Relaxed surfaces of NiBe2Co (Fm-3m)

Miller indices refer to the conventional cell with roughly a = 5.2 Å. A slab's termination, or an adsorbate's site, needn't be the most stable one. Unless it was free, the lattice is the bulk crystal's, which may come from another functional.

A (100) slab (12 Be, 6 Co and 6 Ni atoms), relaxed in r2SCAN with the first 8 atoms held:
24
Lattice="3.6408 0 0 0 3.6408 0 0 0 28.1793" pbc="T T F"
Co 0 0 12.159
Ni 1.82 1.82 12.159
Be 1.82 0 13.446
Be 0 1.82 13.446
Ni 0 0 14.733
Co 1.82 1.82 14.733
Be 1.82 0 16.02
Be 0 1.82 16.02
Co 0 0 7.085
Ni 1.82 1.82 7.087
Be 1.82 0 8.318
Be 0 1.82 8.318
Ni 0 0 9.602
Co 1.82 1.82 9.603
Be 1.82 0 10.883
Be 0 1.82 10.883
Co 0 0 17.308
Ni 1.82 1.82 17.314
Be 1.82 0 18.591
Be 0 1.82 18.591
Ni 0 0 19.906
Co 1.82 1.82 19.929
Be 1.82 0 21.029
Be 0 1.82 21.029

A (110) slab (14 Be, 7 Co and 7 Ni atoms), relaxed in r2SCAN:
28
Lattice="3.6408 0 0 0 5.1488 0 0 0 24.9423" pbc="T T F"
Ni 0 0 7.042
Be 1.82 1.304 7.036
Be 1.82 3.845 7.036
Co 0 2.574 7.053
Co 1.82 0 8.817
Be 0 1.295 8.834
Ni 1.82 2.574 8.846
Be 0 3.854 8.834
Ni 0 0 10.647
Be 1.82 1.283 10.649
Be 1.82 3.866 10.649
Co 0 2.574 10.658
Co 1.82 0 12.471
Be 0 1.284 12.471
Ni 1.82 2.574 12.471
Be 0 3.865 12.471
Ni 0 0 14.295
Be 1.82 1.283 14.294
Co 0 2.574 14.284
Be 1.82 3.866 14.294
Co 1.82 0 16.125
Be 0 1.295 16.108
Ni 1.82 2.574 16.097
Be 0 3.854 16.108
Ni 0 0 17.9
Be 1.82 1.304 17.907
Co 0 2.574 17.889
Be 1.82 3.845 17.907

A (210) slab (36 Be, 18 Co and 18 Ni atoms), relaxed in r2SCAN:
72
Lattice="5.1488 0 0 0 11.5132 0 0 0 24.3818" pbc="T T F"
Ni 0 0.025 7.151
Co 2.574 0.041 7.157
Be 1.286 3.904 7.717
Be 3.863 3.904 7.717
Be 1.32 9.836 7.661
Be 3.829 9.836 7.661
Co 0 2.231 8.121
Ni 2.574 2.241 8.127
Ni 0 8.111 8.209
Co 2.574 8.108 8.219
Be 1.301 6.316 8.688
Be 3.848 6.316 8.688
Be 1.304 0.555 8.823
Be 3.845 0.555 8.823
Co 2.574 4.627 9.248
Ni 0 4.621 9.26
Co 0 10.362 9.352
Ni 2.574 10.362 9.387
Be 1.277 2.861 9.827
Be 3.872 2.861 9.827
Be 1.297 8.632 9.921
Be 3.852 8.632 9.921
Co 0 6.889 10.425
Ni 0 1.152 10.494
Co 2.574 1.151 10.506
Ni 2.574 6.893 10.451
Be 1.28 5.174 11.013
Be 3.869 5.174 11.013
Be 1.282 10.943 11.086
Be 3.867 10.943 11.086
Co 0 3.443 11.581
Ni 2.574 3.449 11.569
Ni 0 9.209 11.634
Co 2.574 9.212 11.647
Be 1.286 1.727 12.191
Be 3.863 1.727 12.191
Be 1.278 7.484 12.191
Be 3.87 7.484 12.191
Ni 0 5.758 12.748
Co 2.574 5.755 12.735
Co 0 0.01 12.8
Ni 2.574 0.005 12.813
Be 1.282 4.024 13.296
Be 3.867 4.024 13.296
Be 1.28 9.793 13.368
Be 3.869 9.793 13.368
Ni 0 2.302 13.887
Co 2.574 2.303 13.876
Ni 2.574 8.074 13.931
Co 0 8.078 13.957
Be 1.297 6.335 14.461
Be 3.852 6.335 14.461
Be 1.277 0.593 14.555
Be 3.872 0.593 14.555
Co 0 4.605 15.029
Ni 2.574 4.605 14.995
Ni 0 10.346 15.122
Co 2.574 10.34 15.134
Be 1.304 2.899 15.559
Be 3.845 2.899 15.559
Be 1.301 8.651 15.693
Be 3.848 8.651 15.693
Ni 0 6.856 16.173
Co 2.574 6.859 16.163
Co 0 1.223 16.261
Ni 2.574 1.213 16.255
Be 1.32 5.131 16.721
Be 3.829 5.131 16.721
Be 1.286 11.063 16.664
Be 3.863 11.063 16.664
Ni 0 3.429 17.231
Co 2.574 3.413 17.225

A (331) slab (36 Be, 18 Co and 18 Ni atoms), relaxed in r2SCAN:
72
Lattice="7.2816 0 0 1.8204 7.9349 0 0 0 24.651" pbc="T T F"
Ni 1.824 7.896 7.157
Be 3.637 6.617 7.448
Be 7.287 6.62 7.445
Co 1.82 5.446 7.639
Co 5.463 5.405 7.675
Be 3.622 4.196 7.929
Be 7.3 4.196 7.932
Ni 1.823 2.929 8.199
Ni 5.457 2.931 8.205
Be 3.637 1.663 8.485
Be 7.283 1.726 8.521
Co 1.799 0.437 8.749
Co 5.482 0.44 8.75
Be 5.461 7.15 8.999
Be 1.82 7.07 9.122
Ni 3.658 5.845 9.421
Ni 7.264 5.849 9.419
Be 1.822 4.604 9.663
Be 5.459 4.582 9.685
Co 3.64 3.336 9.955
Co 7.282 3.349 9.968
Be 1.82 2.083 10.249
Be 5.461 2.088 10.257
Ni 3.641 0.834 10.534
Ni 7.281 0.841 10.571
Be 3.638 7.537 10.834
Be 7.285 7.536 10.839
Co 5.46 6.28 11.131
Co 1.822 6.27 11.154
Be 3.645 4.996 11.463
Be 7.277 5.01 11.457
Ni 1.823 3.753 11.731
Ni 5.459 3.753 11.74
Be 3.64 2.497 12.027
Be 7.282 2.51 12.023
Co 1.822 1.253 12.323
Co 5.459 1.252 12.328
Be 3.641 0.008 12.624
Be 1.82 7.931 12.628
Ni 3.643 6.688 12.911
Ni 7.279 6.688 12.92
Be 1.825 5.43 13.194
Be 5.457 5.445 13.188
Co 3.642 4.161 13.52
Co 7.28 4.171 13.497
Be 1.817 2.905 13.812
Be 5.464 2.903 13.817
Ni 3.64 1.672 14.118
Ni 7.282 1.665 14.08
Be 1.82 0.418 14.394
Be 5.461 0.423 14.402
Co 1.82 7.091 14.683
Co 5.462 7.105 14.696
Be 7.28 5.837 14.988
Be 3.643 5.859 14.966
Ni 1.838 4.591 15.232
Ni 5.444 4.595 15.23
Be 7.282 3.37 15.529
Be 3.641 3.291 15.652
Co 1.8 2.066 15.901
Co 5.482 2.069 15.902
Be 7.28 0.779 16.13
Be 3.645 0.843 16.166
Ni 3.645 7.51 16.446
Ni 7.279 7.512 16.452
Be 1.802 6.244 16.719
Be 5.48 6.244 16.722
Co 3.639 5.036 16.976
Co 7.282 4.994 17.012
Be 1.815 3.82 17.206
Be 5.464 3.824 17.203
Ni 7.278 2.545 17.494
